Relaxed structures: Pnma Ni2Si(101) on Cmcm ZrGe2(021)

2 cells of Ni2Si(101) on 2 of ZrGe2(021), with [010] along [100]; the film is strained by +3.0% and −1.2% in the plane and −1.1% along its normal. The learned potential PET-MAD placed the film on the substrate, for up to three pairs of terminations. DFT then relaxed up to 6 Å on each side of the interface, with the rest of the substrate held and the rest of the film rigid, and the same atoms of each slab alone.

The interface (32 Ge, 48 Ni, 24 Si and 16 Zr atoms), relaxed in r2SCAN+rVV10:
120
Lattice="3.81 0 0 0 16.8986 0 0 0 38.4" pbc="T T F"
Ge 1.906 5.065 7.073
Ge 0.001 13.514 7.073
Ge 1.909 1.159 7.39
Ge 0.004 9.609 7.39
Zr 0 6.876 8.216
Zr 1.905 15.325 8.216
Zr 3.808 3.267 8.396
Zr 1.903 11.716 8.396
Ge 0.004 0.446 8.972
Ge 1.909 8.895 8.972
Ge 1.904 5.3 9.546
Ge 3.809 13.749 9.546
Ge 1.903 2.878 10.362
Ge 3.808 11.327 10.362
Ge 0 7.987 10.821
Ge 1.905 16.436 10.821
Zr 3.809 5.197 11.571
Zr 1.904 13.646 11.571
Zr 3.808 1.482 11.809
Zr 1.903 9.931 11.809
Ge 1.905 7.152 12.497
Ge 0 15.601 12.497
Ge 1.905 3.714 12.888
Ge 0 12.164 12.888
Ge 1.905 1.312 13.795
Ge 0 9.761 13.795
Ge 0 6.323 14.186
Ge 1.905 14.773 14.186
Zr 0.029 3.534 14.9
Zr 1.876 11.983 14.9
Zr 1.867 8.285 15.143
Zr 0.038 16.734 15.143
Ge 1.91 5.485 15.858
Ge 3.805 13.934 15.858
Ge 2.006 2.075 16.28
Ge 3.71 10.525 16.28
Ge 3.714 8.121 17.136
Ge 2.002 16.571 17.137
Ge 3.793 4.629 17.622
Ge 1.923 13.078 17.622
Zr 0.187 1.81 18.258
Zr 1.72 10.258 18.257
Zr 1.775 6.631 18.48
Zr 0.131 15.08 18.48
Ge 1.994 3.86 19.239
Ge 3.723 12.309 19.238
Ge 2.287 0.093 19.58
Ge 3.431 8.542 19.579
Ni 2.477 2.111 20.68
Ni 3.242 10.559 20.68
Si 1.02 5.635 21.019
Si 0.892 14.085 21.018
Ni 0.55 0.457 21.086
Ni 2.964 6.872 21.129
Ni 1.359 8.906 21.086
Ni 2.758 15.322 21.13
Ni 2.907 4.436 21.517
Ni 2.814 12.886 21.515
Si 0.647 2.716 21.766
Si 1.262 11.166 21.765
Si 2.581 0.327 22.506
Si 3.138 8.776 22.505
Ni 1.006 7.097 22.853
Ni 0.906 15.546 22.853
Ni 2.592 2.588 23.153
Ni 0.955 4.536 23.195
Ni 3.127 11.038 23.153
Ni 0.957 12.985 23.194
Si 2.894 5.84 23.424
Si 2.828 14.289 23.424
Ni 0.714 0.992 23.652
Ni 1.195 9.442 23.652
Ni 2.919 7.78 24.596
Ni 2.803 16.228 24.596
Si 0.896 2.938 24.875
Si 1.016 11.387 24.874
Ni 2.833 4.245 25.074
Ni 2.888 12.694 25.073
Ni 0.971 6.137 25.161
Ni 0.941 14.586 25.161
Ni 2.8 1.704 25.453
Ni 2.922 10.154 25.453
Si 0.997 8.425 25.727
Si 0.915 16.874 25.727
Si 2.861 6.028 26.526
Si 2.861 14.477 26.526
Ni 0.955 4.286 26.832
Ni 0.955 12.735 26.832
Ni 2.86 8.319 27.129
Ni 2.86 16.768 27.129
Ni 0.956 1.718 27.182
Ni 0.956 10.167 27.182
Si 2.862 3.027 27.369
Si 2.862 11.476 27.369
Ni 0.956 6.657 27.678
Ni 0.956 15.106 27.678
Ni 2.863 4.953 28.543
Ni 2.863 13.402 28.543
Si 0.957 0.165 28.915
Si 0.957 8.614 28.915
Ni 2.861 1.479 29.065
Ni 0.959 3.296 29.095
Ni 2.861 9.929 29.065
Ni 0.959 11.746 29.095
Ni 2.861 7.297 29.319
Ni 2.861 15.746 29.319
Si 0.958 5.61 29.756
Si 0.958 14.059 29.756
Si 2.861 3.092 30.741
Si 2.861 11.542 30.741
Ni 0.956 1.538 30.84
Ni 0.956 9.988 30.84
Ni 0.955 7.478 31.035
Ni 0.955 15.927 31.035
Ni 2.862 5.595 31.062
Ni 2.862 14.045 31.062
Si 2.861 0.247 31.206
Si 2.861 8.696 31.206
Ni 0.955 4.066 31.418
Ni 0.955 12.515 31.418

The strained slab of Pnma Ni2Si(101) alone (48 Ni and 24 Si atoms), relaxed in r2SCAN+rVV10:
72
Lattice="3.81 0 0 0 16.8986 0 0 0 24" pbc="T T F"
Ni 2.864 1.982 6.671
Ni 2.864 10.432 6.671
Si 0.959 5.773 6.861
Si 0.959 14.222 6.861
Ni 0.959 0.414 7.058
Ni 2.864 6.978 7.093
Ni 0.959 8.863 7.058
Ni 2.864 15.428 7.093
Si 0.959 2.911 7.349
Ni 2.864 4.512 7.288
Si 0.959 11.361 7.349
Ni 2.864 12.961 7.288
Si 2.864 0.439 8.332
Si 2.864 8.889 8.332
Ni 0.959 7.13 8.772
Ni 0.959 15.58 8.772
Ni 2.864 2.716 9.014
Ni 0.959 4.536 9.024
Ni 2.864 11.165 9.014
Ni 0.959 12.985 9.024
Si 2.864 5.845 9.238
Si 2.864 14.294 9.238
Ni 0.959 1.04 9.582
Ni 0.959 9.489 9.582
Ni 2.864 7.816 10.423
Ni 2.864 16.265 10.423
Si 0.959 2.998 10.709
Si 0.959 11.447 10.709
Ni 2.863 4.305 10.94
Ni 2.863 12.754 10.94
Ni 0.959 6.162 11.014
Ni 0.959 14.611 11.014
Ni 2.864 1.745 11.298
Ni 2.864 10.194 11.298
Si 0.958 8.438 11.596
Si 0.958 16.887 11.596
Si 2.864 6.07 12.38
Si 2.864 14.519 12.38
Ni 0.958 4.328 12.685
Ni 0.958 12.777 12.685
Ni 0.959 1.76 13.036
Ni 2.863 8.361 12.982
Ni 0.959 10.209 13.036
Ni 2.863 16.811 12.982
Si 2.864 3.069 13.223
Si 2.864 11.518 13.223
Ni 0.959 6.699 13.531
Ni 0.959 15.148 13.531
Ni 2.865 4.995 14.396
Ni 2.865 13.444 14.396
Si 0.959 0.207 14.769
Si 0.959 8.656 14.769
Ni 2.863 1.521 14.918
Ni 0.962 3.338 14.949
Ni 2.863 9.971 14.918
Ni 0.962 11.788 14.949
Ni 2.863 7.339 15.172
Ni 2.863 15.788 15.172
Si 0.96 5.652 15.609
Si 0.96 14.101 15.609
Si 2.864 3.134 16.595
Si 2.864 11.584 16.595
Ni 0.958 1.58 16.693
Ni 0.958 10.03 16.693
Ni 2.865 5.637 16.915
Ni 0.958 7.519 16.889
Ni 2.865 14.087 16.915
Ni 0.958 15.969 16.889
Si 2.863 0.289 17.06
Si 2.863 8.738 17.06
Ni 0.958 4.108 17.272
Ni 0.958 12.557 17.272

The interface (32 Ge, 48 Ni, 24 Si and 16 Zr atoms), relaxed in r2SCAN+rVV10:
120
Lattice="3.81 0 0 0 16.8986 0 0 0 38.4" pbc="T T F"
Ge 1.906 5.065 6.979
Ge 0.001 13.514 6.979
Ge 1.909 1.159 7.295
Ge 0.004 9.609 7.295
Zr 0 6.876 8.122
Zr 1.905 15.325 8.122
Zr 3.808 3.267 8.301
Zr 1.903 11.716 8.301
Ge 0.004 0.446 8.877
Ge 1.909 8.895 8.877
Ge 1.904 5.3 9.451
Ge 3.809 13.749 9.451
Ge 1.903 2.878 10.267
Ge 3.808 11.327 10.267
Ge 0 7.987 10.727
Ge 1.905 16.436 10.727
Zr 3.809 5.197 11.477
Zr 1.904 13.646 11.477
Zr 3.808 1.482 11.714
Zr 1.903 9.931 11.714
Ge 1.905 7.152 12.402
Ge 0 15.601 12.402
Ge 1.905 3.714 12.793
Ge 0 12.164 12.793
Ge 1.905 1.312 13.7
Ge 0 9.761 13.7
Ge 0 6.323 14.091
Ge 1.905 14.773 14.091
Zr 3.757 3.535 14.805
Zr 1.958 11.985 14.805
Zr 1.894 8.292 15.069
Zr 0.011 16.742 15.069
Ge 1.856 5.515 15.74
Ge 0.049 13.964 15.74
Ge 1.813 2.063 16.178
Ge 0.093 10.513 16.178
Ge 3.757 8.174 17.15
Ge 1.958 16.623 17.148
Ge 3.694 4.67 17.446
Ge 2.021 13.12 17.446
Zr 3.668 1.848 18.177
Zr 2.048 10.298 18.177
Zr 1.755 6.612 18.426
Zr 0.149 15.063 18.425
Ge 1.754 3.816 18.942
Ge 0.152 12.268 18.941
Ge 1.556 0.235 19.715
Ge 0.35 8.685 19.718
Si 3.249 6.333 20.591
Si 2.471 14.785 20.594
Ni 1.436 2.378 20.797
Ni 0.47 10.83 20.793
Ni 3.376 0.779 20.931
Ni 1.299 4.891 20.918
Ni 2.34 9.235 20.932
Ni 0.609 13.341 20.918
Si 3.298 3.465 21.351
Si 2.418 11.912 21.352
Ni 1.248 7.177 21.62
Ni 0.663 15.624 21.625
Ni 3.08 5.391 22.639
Ni 2.639 13.839 22.64
Si 0.986 0.77 22.712
Si 0.923 9.22 22.713
Ni 2.879 1.957 23.067
Ni 1.105 3.764 23.101
Ni 2.841 10.405 23.07
Ni 0.803 12.212 23.1
Ni 2.971 7.887 23.308
Ni 2.748 16.337 23.309
Si 1.133 6.114 23.659
Si 0.776 14.561 23.662
Si 2.982 3.735 24.478
Si 2.736 12.184 24.478
Ni 0.946 1.957 24.756
Ni 0.964 10.407 24.757
Ni 2.991 6.023 25.064
Ni 1.001 7.858 25.102
Ni 2.727 14.472 25.065
Ni 0.908 16.308 25.102
Si 2.843 0.718 25.313
Si 2.877 9.167 25.313
Ni 1.055 4.358 25.623
Ni 0.853 12.807 25.623
Ni 2.861 2.686 26.53
Ni 2.861 11.135 26.53
Si 0.954 6.299 26.843
Si 0.954 14.749 26.843
Ni 0.954 1.039 27.032
Ni 2.859 7.612 27.019
Ni 0.954 9.488 27.032
Ni 2.859 16.061 27.019
Ni 2.857 5.074 27.376
Ni 2.857 13.523 27.376
Si 0.956 3.32 27.674
Si 0.956 11.769 27.674
Si 2.86 0.985 28.394
Si 2.86 9.435 28.394
Ni 0.954 7.694 28.72
Ni 0.954 16.143 28.72
Ni 2.86 3.267 29.023
Ni 2.86 11.716 29.023
Ni 0.953 5.072 29.117
Ni 0.953 13.522 29.117
Si 2.86 6.375 29.413
Si 2.86 14.824 29.413
Ni 0.954 1.666 29.509
Ni 0.954 10.115 29.509
Ni 2.861 8.364 30.443
Ni 2.861 16.814 30.443
Si 0.957 3.54 30.939
Si 0.957 11.989 30.939
Ni 2.861 4.764 30.956
Ni 0.96 6.703 30.95
Ni 2.861 13.213 30.956
Ni 0.96 15.152 30.95
Ni 2.861 2.179 31.224
Ni 2.861 10.628 31.224
Si 0.957 0.547 31.5
Si 0.957 8.996 31.5

The strained slab of Pnma Ni2Si(101) alone (48 Ni and 24 Si atoms), relaxed in r2SCAN+rVV10:
72
Lattice="3.81 0 0 0 16.8986 0 0 0 24" pbc="T T F"
Si 2.86 6.596 6.568
Si 2.86 15.045 6.568
Ni 0.955 4.986 6.78
Ni 0.954 13.435 6.78
Ni 0.955 2.43 7.01
Si 2.86 3.643 6.977
Ni 0.954 10.88 7.01
Si 2.859 12.092 6.977
Ni 2.86 0.402 7.071
Ni 2.859 8.852 7.071
Ni 0.954 7.209 7.634
Ni 0.955 15.658 7.634
Si 0.955 0.806 8.517
Ni 2.86 5.455 8.537
Si 0.954 9.256 8.517
Ni 2.86 13.904 8.537
Ni 2.86 2.142 8.812
Ni 2.859 10.592 8.812
Ni 0.955 3.907 9.017
Ni 0.955 12.356 9.017
Ni 2.86 7.932 9.35
Ni 2.86 16.382 9.35
Si 0.955 6.173 9.643
Si 0.955 14.622 9.643
Si 2.86 3.755 10.388
Si 2.86 12.205 10.388
Ni 0.955 1.976 10.581
Ni 0.955 10.425 10.582
Ni 2.86 6.046 11.01
Ni 2.86 14.495 11.01
Ni 0.954 7.912 11.07
Ni 0.955 16.362 11.07
Si 2.86 0.794 11.251
Si 2.86 9.244 11.251
Ni 0.955 4.387 11.55
Ni 0.954 12.837 11.55
Ni 2.861 2.747 12.457
Ni 2.861 11.197 12.457
Si 0.954 6.361 12.77
Si 0.954 14.81 12.77
Ni 2.859 7.674 12.947
Ni 2.859 16.123 12.947
Ni 0.954 1.1 12.959
Ni 0.954 9.55 12.959
Ni 2.857 5.135 13.303
Ni 2.857 13.585 13.303
Si 0.956 3.381 13.601
Si 0.956 11.83 13.601
Si 2.86 1.047 14.321
Si 2.86 9.496 14.321
Ni 0.954 7.755 14.648
Ni 0.954 16.204 14.648
Ni 2.86 3.328 14.95
Ni 2.86 11.777 14.95
Ni 0.953 5.134 15.045
Ni 0.953 13.583 15.045
Si 2.86 6.436 15.34
Si 2.86 14.885 15.34
Ni 0.954 1.727 15.436
Ni 0.954 10.176 15.436
Ni 2.861 8.426 16.37
Ni 2.861 16.875 16.37
Si 0.956 3.601 16.867
Ni 2.861 4.825 16.883
Ni 0.96 6.764 16.877
Si 0.956 12.051 16.867
Ni 2.861 13.274 16.883
Ni 0.96 15.213 16.877
Ni 2.861 2.24 17.151
Ni 2.861 10.689 17.151
Si 0.956 0.608 17.427
Si 0.956 9.057 17.427

The interface (32 Ge, 48 Ni, 24 Si and 16 Zr atoms), relaxed in r2SCAN+rVV10:
120
Lattice="3.81 0 0 0 16.8986 0 0 0 38.4" pbc="T T F"
Ge 1.906 5.065 6.757
Ge 0.001 13.514 6.757
Ge 1.909 1.159 7.074
Ge 0.004 9.609 7.074
Zr 0 6.876 7.9
Zr 1.905 15.325 7.9
Zr 3.808 3.267 8.079
Zr 1.903 11.716 8.079
Ge 0.004 0.446 8.656
Ge 1.909 8.895 8.656
Ge 1.904 5.3 9.229
Ge 3.809 13.749 9.229
Ge 1.903 2.878 10.046
Ge 3.808 11.327 10.046
Ge 0 7.987 10.505
Ge 1.905 16.436 10.505
Zr 3.809 5.197 11.255
Zr 1.904 13.646 11.255
Zr 3.808 1.482 11.493
Zr 1.903 9.931 11.493
Ge 1.905 7.152 12.181
Ge 0 15.601 12.181
Ge 1.905 3.714 12.572
Ge 0 12.164 12.572
Ge 1.905 1.312 13.479
Ge 0 9.761 13.479
Ge 0 6.323 13.87
Ge 1.905 14.773 13.87
Zr 0.046 3.529 14.588
Zr 1.859 11.979 14.588
Zr 1.921 8.285 14.815
Zr 3.794 16.734 14.815
Ge 1.986 5.475 15.558
Ge 3.73 13.924 15.557
Ge 1.984 2.063 15.974
Ge 3.732 10.512 15.974
Ge 0.066 8.094 16.79
Ge 1.841 16.544 16.791
Ge 0.144 4.689 17.285
Ge 1.761 13.138 17.285
Zr 0.159 1.908 18.008
Zr 1.747 10.358 18.008
Zr 2.046 6.684 18.159
Zr 3.671 15.133 18.159
Ge 2.205 3.762 19.012
Ge 3.512 12.213 19.01
Ge 1.94 0.268 19.253
Ge 3.776 8.717 19.253
Si 0.51 6.482 20.441
Si 1.394 14.931 20.442
Ni 0.517 3.454 20.682
Ni 2.438 5.324 20.714
Ni 1.387 11.905 20.682
Ni 3.276 13.773 20.714
Ni 2.451 7.831 20.951
Ni 3.263 16.28 20.953
Si 0.816 1.308 21.274
Si 1.091 9.759 21.275
Si 2.57 3.534 22.098
Si 3.146 11.982 22.097
Ni 0.666 5.237 22.423
Ni 1.239 13.686 22.424
Ni 2.733 1.262 22.599
Ni 0.751 7.799 22.65
Ni 2.983 9.71 22.6
Ni 1.154 16.249 22.651
Si 2.634 6.511 22.924
Si 3.082 14.96 22.925
Ni 0.76 2.867 23.224
Ni 1.146 11.316 23.224
Ni 2.755 4.574 24.154
Ni 2.961 13.022 24.153
Si 0.939 0.907 24.38
Si 0.968 9.356 24.38
Ni 2.85 8.086 24.592
Ni 2.866 16.535 24.592
Ni 0.918 6.234 24.682
Ni 0.989 14.683 24.682
Ni 2.812 2.175 24.958
Ni 2.905 10.624 24.958
Si 0.892 3.941 25.276
Si 1.014 12.39 25.276
Si 2.858 6.305 26.044
Si 2.858 14.754 26.044
Ni 0.953 8.049 26.357
Ni 0.953 16.498 26.357
Ni 0.954 2.178 26.705
Ni 2.858 4.029 26.663
Ni 0.954 10.628 26.705
Ni 2.858 12.478 26.663
Si 2.859 0.856 26.88
Si 2.859 9.305 26.88
Ni 0.953 5.694 27.241
Ni 0.953 14.144 27.241
Ni 2.858 7.354 28.08
Ni 2.858 15.803 28.08
Si 0.952 3.72 28.443
Si 0.952 12.169 28.443
Ni 0.951 0.576 28.583
Ni 2.856 2.396 28.61
Ni 0.951 9.025 28.583
Ni 2.856 10.846 28.61
Ni 2.856 5.011 28.888
Ni 2.856 13.46 28.888
Si 0.954 6.758 29.358
Si 0.954 15.208 29.358
Si 2.857 0.456 29.927
Si 2.857 8.905 29.927
Ni 0.949 2.346 30.366
Ni 0.949 10.796 30.366
Ni 0.951 4.868 30.574
Ni 0.951 13.317 30.574
Ni 2.858 6.695 30.666
Ni 2.858 15.144 30.666
Si 2.855 3.661 30.807
Si 2.855 12.11 30.807
Ni 0.951 8.386 31.068
Ni 0.951 16.835 31.068
Ni 2.852 1.607 31.736
Ni 2.852 10.056 31.736

The strained slab of Pnma Ni2Si(101) alone (48 Ni and 24 Si atoms), relaxed in r2SCAN+rVV10:
72
Lattice="3.81 0 0 0 16.8986 0 0 0 25.6" pbc="T T F"
Si 0.953 6.686 7.157
Si 0.953 15.123 7.159
Ni 2.858 5.443 7.378
Ni 2.858 13.88 7.38
Ni 0.953 11.575 7.543
Ni 0.953 3.103 7.556
Ni 2.858 7.897 7.621
Ni 2.858 16.335 7.624
Si 0.953 0.891 7.703
Si 0.953 9.361 7.709
Si 2.858 3.59 8.711
Si 2.858 12.028 8.71
Ni 0.953 5.189 8.984
Ni 0.953 13.638 8.991
Ni 2.858 1.327 9.136
Ni 2.858 9.766 9.153
Ni 0.953 7.785 9.359
Ni 0.953 16.23 9.364
Si 2.858 6.478 9.535
Si 2.858 14.923 9.538
Ni 0.953 2.909 9.998
Ni 0.953 11.351 9.989
Ni 2.858 4.572 10.777
Ni 2.858 13.017 10.775
Si 0.954 0.913 11.005
Si 0.954 9.361 11.008
Ni 2.859 8.067 11.185
Ni 2.858 16.518 11.182
Ni 0.954 6.208 11.289
Ni 0.954 14.654 11.293
Ni 2.859 2.163 11.571
Ni 2.859 10.612 11.572
Si 0.953 3.973 11.959
Si 0.953 12.417 11.954
Si 2.859 6.282 12.657
Si 2.859 14.731 12.657
Ni 0.953 8.026 12.971
Ni 0.953 16.475 12.971
Ni 0.954 2.155 13.319
Ni 2.858 4.006 13.277
Ni 0.954 10.605 13.319
Ni 2.858 12.455 13.277
Si 2.86 0.833 13.494
Si 2.86 9.283 13.494
Ni 0.953 5.672 13.855
Ni 0.953 14.121 13.855
Ni 2.859 7.331 14.694
Ni 2.859 15.78 14.694
Si 0.952 3.697 15.057
Si 0.952 12.147 15.057
Ni 0.952 0.553 15.197
Ni 2.856 2.374 15.223
Ni 0.952 9.003 15.197
Ni 2.856 10.823 15.223
Ni 2.856 4.988 15.502
Ni 2.856 13.438 15.502
Si 0.954 6.736 15.972
Si 0.954 15.185 15.972
Si 2.857 0.433 16.541
Si 2.857 8.882 16.541
Ni 0.949 2.324 16.98
Ni 0.949 10.773 16.98
Ni 0.951 4.845 17.188
Ni 0.951 13.295 17.188
Ni 2.858 6.672 17.279
Ni 2.858 15.121 17.279
Si 2.856 3.638 17.421
Si 2.856 12.088 17.421
Ni 0.951 8.363 17.681
Ni 0.951 16.812 17.681
Ni 2.853 1.584 18.35
Ni 2.853 10.034 18.35
